Relaxed structures: Fm-3m ThO2(110) on F-43m AlAs(110)

1 cell of ThO2(110) on 1 of AlAs(110), with [1-10] along [1-10]; the film is strained by +1.4% and +1.4% in the plane and −1.3% along its normal. The learned potential PET-MAD placed the film on the substrate, for up to three pairs of terminations. DFT then relaxed up to 6 Å on each side of the interface, with the rest of the substrate held and the rest of the film rigid, and the same atoms of each slab alone.

The interface (9 Al, 9 As, 20 O and 10 Th atoms), relaxed in r2SCAN+rVV10:
48
Lattice="4.0073 0 0 0 5.6672 0 0 0 50.4" pbc="T T F"
As 2 4.08 7.364
Al 4.004 5.238 8.043
Al 2.004 2.849 9.486
As 4.007 1.425 9.599
As 2.005 4.222 11.562
Al 0.002 5.653 11.602
As 0 1.417 13.585
Al 2.004 2.834 13.585
Al 0 0 15.589
As 2.004 4.25 15.589
As 0 1.417 17.592
Al 2.004 2.834 17.592
Al 4.007 0.021 19.63
As 2.003 4.271 19.559
Al 2.003 2.837 21.525
As 4.006 1.418 21.681
As 2.002 4.225 23.497
Al 4.006 5.512 23.632
O 4.006 0.598 25.268
Th 2.002 2.114 25.65
O 4.006 3.185 25.92
O 2.002 0.662 27.452
Th 4.006 4.855 27.472
O 2.002 3.53 27.577
O 4.006 0.642 29.444
Th 2.002 2.061 29.468
O 4.005 3.468 29.463
O 2.003 0.636 31.407
O 2.001 3.484 31.403
Th 4.005 4.893 31.405
O 4.004 0.65 33.354
Th 2.002 2.06 33.356
O 4.007 3.47 33.358
O 2.003 0.636 35.309
O 2.001 3.484 35.305
Th 4.005 4.893 35.307
O 4.004 0.65 37.256
Th 2.002 2.06 37.258
O 4.007 3.47 37.26
O 2.001 0.63 39.2
O 2.001 3.483 39.199
Th 0 4.892 39.175
O 4.007 0.627 41.151
O 0.001 3.483 41.151
Th 2.004 2.055 41.288
Th 0.004 4.887 42.917
O 2.001 0.539 43.025
O 2.002 3.566 43.028

The strained slab of Fm-3m ThO2(110) alone (20 O and 10 Th atoms), relaxed in r2SCAN+rVV10:
30
Lattice="4.0073 0 0 0 5.6672 0 0 0 30.72" pbc="T T F"
O 4.003 0.744 6.65
O 4.003 3.382 6.651
Th 2.002 2.064 6.754
Th 4.003 4.897 8.432
O 2 0.655 8.53
O 2 3.472 8.53
O 4.004 0.655 10.485
Th 2 2.065 10.52
O 4.003 3.474 10.484
O 2.001 0.642 12.436
O 1.999 3.49 12.432
Th 4.003 4.899 12.434
O 4.003 0.656 14.383
Th 2 2.066 14.385
O 4.005 3.476 14.387
O 2.001 0.642 16.338
O 1.999 3.49 16.334
Th 4.003 4.899 16.336
O 4.003 0.656 18.285
Th 2 2.066 18.287
O 4.005 3.476 18.289
O 1.999 0.636 20.229
O 1.999 3.489 20.228
Th 4.006 4.898 20.203
O 4.005 0.633 22.179
O 4.007 3.489 22.18
Th 2.002 2.062 22.317
Th 0.002 4.893 23.945
O 2 0.545 24.054
O 2 3.572 24.057
